Relaxed crystal structures

Ca2Mn2O5 (Pbam), relaxed in r2SCAN+U:
{"group": "Pbam", "cell": {"a": 5.409, "b": 10.117, "c": 3.766}, "sites": [["Ca", "4g", 0.1817, 0.1368, 0], ["Mn", "4h", 0.2138, 0.3851, 0.5], ["O", "2b", 0, 0, 0.5], ["O", "4g", 0.2113, 0.3974, 0], ["O", "4h", 0.0808, 0.711, 0.5]]}

MnFe2O4 (R3m), relaxed in r2SCAN+U:
{"group": "R3m", "cell": {"a": 6, "c": 14.868}, "sites": [["Mn", "3a", 0, 0, 0], ["Mn", "3a", 0, 0, 0.3774], ["Fe", "3a", 0, 0, 0.6224], ["Fe", "9b", 0.8358, 0.1642, 0.1665], ["O", "3a", 0, 0, 0.2416], ["O", "3a", 0, 0, 0.7563], ["O", "9b", 0.1557, 0.8443, 0.0938], ["O", "9b", 0.8388, 0.1612, 0.9118]]}
